Relaxed surfaces of Zn2In2O5 (R3m)

Miller indices refer to the conventional cell with roughly a = 3.5 Å, c = 34.7 Å. A slab's termination, or an adsorbate's site, needn't be the most stable one. Unless it was free, the lattice is the bulk crystal's, which may come from another functional.

A (11-20) slab (12 In, 30 O and 12 Zn atoms), relaxed in r2SCAN:
54
Lattice="5.946 0 0 1.982 11.3694 0 0 0 22.9223" pbc="T T F"
O 6.129 2.131 6.854
In 4.129 2.626 7.081
O 4.046 4.7 7.169
O 3.892 0.577 7.341
O 5.686 7.544 7.303
O 2.173 9.58 7.368
Zn 5.809 0.122 7.465
Zn 5.614 5.679 7.544
In 3.938 8.59 7.587
In 0.987 2.724 8.642
O 0.97 4.912 8.723
Zn 2.957 5.291 8.826
O 3.007 2.841 8.85
In 6.938 8.438 8.885
Zn 2.949 0.118 9.001
O 2.924 7.298 8.95
O 1.018 0.592 9.077
O 5.006 9.523 9.15
O 6.015 3.008 10.487
O 5.946 7.296 10.548
In 3.988 2.757 10.634
O 3.942 4.945 10.578
Zn 5.952 5.315 10.603
O 2.003 9.377 10.613
O 4.041 0.622 10.663
In 3.963 8.282 10.708
Zn 2.009 11.337 10.67
In 6.936 8.282 12.214
O 1.068 0.622 12.259
In 1.015 2.757 12.288
O 0.969 4.945 12.345
Zn 2.979 5.315 12.319
O 4.976 9.377 12.309
Zn 4.983 11.337 12.253
O 3.042 3.008 12.435
O 2.973 7.296 12.374
O 3.991 0.592 13.845
O 2.033 9.523 13.772
Zn 5.922 0.118 13.921
O 5.897 7.298 13.972
In 3.965 8.438 14.038
O 5.98 2.841 14.072
Zn 5.93 5.291 14.097
O 3.943 4.912 14.199
In 3.96 2.724 14.281
In 6.911 8.59 15.336
Zn 2.641 5.679 15.378
Zn 2.836 0.122 15.457
O 0.919 0.577 15.582
O 2.713 7.544 15.619
O 5.146 9.58 15.555
In 1.156 2.626 15.841
O 1.073 4.7 15.754
O 3.156 2.131 16.068

A (01-12) slab (8 In, 20 O and 8 Zn atoms), relaxed in r2SCAN with the first 16 atoms held:
36
Lattice="3.4329 0 0 0 11.5409 0 0 0 25.2765" pbc="T T F"
In 1.716 1.84 10.472
O 0 8.608 10.646
O 1.716 3.992 10.847
Zn 0 10.527 10.981
In 1.716 7.423 11.445
O 0 1.693 11.452
Zn 0 4.336 11.913
O 0 6.262 12.249
O 0 10.729 13.028
In 0 1.329 13.401
O 1.716 8.097 13.575
O 0 3.482 13.776
Zn 1.716 10.017 13.909
O 1.716 1.182 14.381
In 0 6.912 14.374
Zn 1.716 3.825 14.842
O 0 0.297 7.337
In 0 2.357 7.443
O 0 4.396 7.836
O 1.716 9.067 7.904
Zn 1.716 11.028 7.983
O 1.716 2.308 8.532
In 0 8.018 8.604
Zn 1.716 4.762 8.828
O 1.716 6.706 9.323
O 1.716 11.231 10.179
O 1.716 5.765 15.206
O 1.716 10.181 15.847
In 1.716 0.753 16.471
O 0 7.759 16.623
Zn 0 9.731 16.583
O 1.716 2.964 16.75
In 1.716 6.495 17.205
Zn 0 3.651 17.338
O 0 0.202 17.416
O 0 5.418 17.954

A (0 1 -1 14) slab (12 In, 30 O and 12 Zn atoms), relaxed in r2SCAN with the first 18 atoms held:
54
Lattice="3.4329 0 0 0 17.9374 0 0 0 24.7935" pbc="T T F"
O 0 5.723 10.939
In 1.716 2.039 11.133
O 0 16.3 11.337
Zn 1.716 15.184 11.539
O 0 8.826 11.598
In 1.716 10.23 11.748
O 0 1.287 11.779
O 0 11.649 11.916
Zn 1.716 5.287 11.97
O 1.716 3.424 12.823
In 0 17.677 13.018
O 1.716 14 13.221
Zn 0 12.885 13.424
O 1.716 6.527 13.482
In 0 7.931 13.632
O 1.716 16.925 13.664
O 1.716 9.35 13.801
Zn 0 2.988 13.855
O 0.395 8.631 7.038
In 2.044 7.269 7.36
O 0.244 5.95 7.59
O 0.02 2.674 7.778
O 3.388 13.306 7.939
Zn 1.738 1.955 8.089
In 1.681 14.658 8.189
O 3.407 15.974 8.261
Zn 1.054 9.659 8.457
In 0.039 4.462 9.011
O 1.828 7.957 9.34
O 1.714 0.546 9.513
Zn 3.43 17.393 9.546
O 1.595 10.97 9.658
O 1.753 3.654 9.845
In 3.383 12.477 9.855
Zn 0.106 7.495 10.212
O 1.68 13.782 10.233
O 0 1.153 14.719
In 1.717 15.282 14.888
O 0.002 11.827 15.13
O 0 4.408 15.208
Zn 1.718 10.668 15.195
In 1.716 5.78 15.532
O 0 7.264 15.703
Zn 1.716 1.116 15.759
O 0 14.851 15.957
O 1.717 17.083 16.628
Zn 0.002 8.851 16.78
O 1.718 9.721 16.894
In 0 12.832 17.001
Zn 0 16.667 17.042
O 1.716 2.316 17.207
In 0 3.675 17.252
O 1.716 4.994 17.496
O 1.717 13.147 17.91

A (01-18) slab (10 In, 25 O and 10 Zn atoms), relaxed in r2SCAN with the first 16 atoms held:
45
Lattice="3.4329 0 0 0 13.8606 0 0 0 26.3779" pbc="T T F"
O 1.716 3.766 11.431
In 0 2.354 11.654
O 0 9.318 11.678
O 1.716 0.962 11.892
O 0 6.383 12.047
O 1.716 11.658 12.101
Zn 1.716 5.365 12.545
Zn 0 11.519 13.212
In 0 8.165 13.29
O 0 2.066 13.869
In 1.716 0.654 14.093
O 1.716 7.618 14.116
O 0 13.123 14.331
O 1.716 4.682 14.486
O 0 9.958 14.54
Zn 0 3.664 14.984
O 0 10.106 7.21
O 1.716 13.674 7.74
Zn 1.716 9.466 7.798
In 0 12.056 8.16
Zn 0 0.839 8.5
O 0 5.336 9.11
O 1.716 11.135 9.116
O 0 2.598 9.344
In 1.716 4.111 9.332
O 1.716 8.139 9.496
Zn 0 7.12 9.931
O 0 13.331 9.947
In 1.716 9.953 10.753
Zn 1.716 13.168 10.8
Zn 1.716 9.947 15.485
In 1.716 6.446 15.825
O 1.716 0.478 16.282
In 0 12.908 16.49
O 1.716 11.536 16.589
O 0 3.034 16.903
O 0 6.021 16.929
O 1.716 8.385 16.863
Zn 1.716 2.15 17.093
Zn 0 8.753 17.713
In 0 4.558 18.422
O 0 12.741 18.613
In 1.716 11.412 18.76
O 0 10.073 19.02
O 1.716 4.086 19.266

A (01-18) slab (30 In, 75 O and 30 Zn atoms), relaxed in r2SCAN with the first 48 atoms held:
135
Lattice="10.2988 0 0 0 13.8606 0 0 0 26.3779" pbc="T T F"
O 1.716 3.766 11.431
O 5.149 3.766 11.431
O 8.582 3.766 11.431
In 0 2.354 11.654
In 3.433 2.354 11.654
In 6.866 2.354 11.654
O 0 9.318 11.678
O 3.433 9.318 11.678
O 6.866 9.318 11.678
O 1.716 0.962 11.892
O 5.149 0.962 11.892
O 8.582 0.962 11.892
O 0 6.383 12.047
O 3.433 6.383 12.047
O 6.866 6.383 12.047
O 1.716 11.658 12.101
O 5.149 11.658 12.101
O 8.582 11.658 12.101
Zn 1.716 5.365 12.545
Zn 5.149 5.365 12.545
Zn 8.582 5.365 12.545
Zn 0 11.519 13.212
Zn 3.433 11.519 13.212
Zn 6.866 11.519 13.212
In 0 8.165 13.29
In 3.433 8.165 13.29
In 6.866 8.165 13.29
O 0 2.066 13.869
O 3.433 2.066 13.869
O 6.866 2.066 13.869
In 1.716 0.654 14.093
In 5.149 0.654 14.093
In 8.582 0.654 14.093
O 1.716 7.618 14.116
O 5.149 7.618 14.116
O 8.582 7.618 14.116
O 0 13.123 14.331
O 3.433 13.123 14.331
O 6.866 13.123 14.331
O 1.716 4.682 14.486
O 5.149 4.682 14.486
O 8.582 4.682 14.486
O 0 9.958 14.54
O 3.433 9.958 14.54
O 6.866 9.958 14.54
Zn 0 3.664 14.984
Zn 3.433 3.664 14.984
Zn 6.866 3.664 14.984
O 0.234 10.087 7.255
O 3.667 10.087 7.254
O 7.1 10.087 7.255
O 2.052 13.382 7.499
O 5.485 13.381 7.499
O 8.918 13.382 7.5
Zn 1.952 9.496 7.819
Zn 5.385 9.496 7.82
Zn 8.818 9.496 7.819
In 0.291 12.107 8.088
In 3.724 12.107 8.088
In 7.157 12.106 8.088
Zn 2.709 0.882 8.61
Zn 6.142 0.881 8.61
Zn 9.576 0.882 8.61
O 0.076 5.357 9.116
O 3.509 5.356 9.116
O 6.942 5.356 9.116
O 1.956 11.192 9.173
O 5.388 11.191 9.173
O 8.822 11.192 9.173
O 3.186 2.568 9.335
O 6.617 2.568 9.334
O 10.053 2.569 9.333
In 1.76 4.179 9.344
In 5.193 4.179 9.344
In 8.627 4.18 9.345
O 1.782 8.128 9.517
O 5.215 8.128 9.517
O 8.648 8.128 9.517
O 0.127 13.457 9.88
O 3.559 13.456 9.879
O 6.992 13.456 9.88
Zn 0.058 7.153 9.959
Zn 3.491 7.152 9.96
Zn 6.924 7.153 9.959
In 1.712 9.956 10.74
In 5.145 9.956 10.741
In 8.577 9.956 10.741
Zn 1.831 13.141 10.79
Zn 5.263 13.141 10.79
Zn 8.696 13.143 10.791
Zn 1.713 9.932 15.486
Zn 5.153 9.933 15.486
Zn 8.582 9.957 15.488
In 1.704 6.442 15.829
In 5.162 6.443 15.829
In 8.582 6.448 15.821
O 1.746 0.429 16.264
O 5.119 0.43 16.264
O 8.582 0.564 16.323
In 3.433 12.845 16.474
In 6.877 12.931 16.497
In 10.287 12.931 16.497
O 1.696 11.521 16.591
O 5.17 11.522 16.591
O 8.582 11.559 16.584
O 0.128 3.013 16.862
O 6.738 3.013 16.862
O 3.433 6.013 16.892
O 6.886 6.003 16.932
O 10.279 6.002 16.931
O 1.71 8.377 16.868
O 5.156 8.378 16.868
O 8.582 8.394 16.865
Zn 1.791 2.112 16.986
Zn 5.075 2.113 16.987
O 3.433 3.101 17.015
Zn 8.583 2.179 17.305
Zn 3.433 8.734 17.716
Zn -0.001 8.752 17.721
Zn 6.867 8.752 17.721
In 0.049 4.49 18.376
In 6.818 4.489 18.376
In 3.433 4.685 18.516
O 0 12.75 18.617
O 3.433 12.731 18.606
O 6.865 12.75 18.617
O 8.583 3.597 18.815
In 1.713 11.406 18.76
In 5.152 11.406 18.76
In 8.582 11.419 18.76
O 3.433 10.068 19.011
O 6.872 10.079 19.024
O 10.292 10.079 19.024
O 1.689 4.622 19.452
O 5.177 4.614 19.452
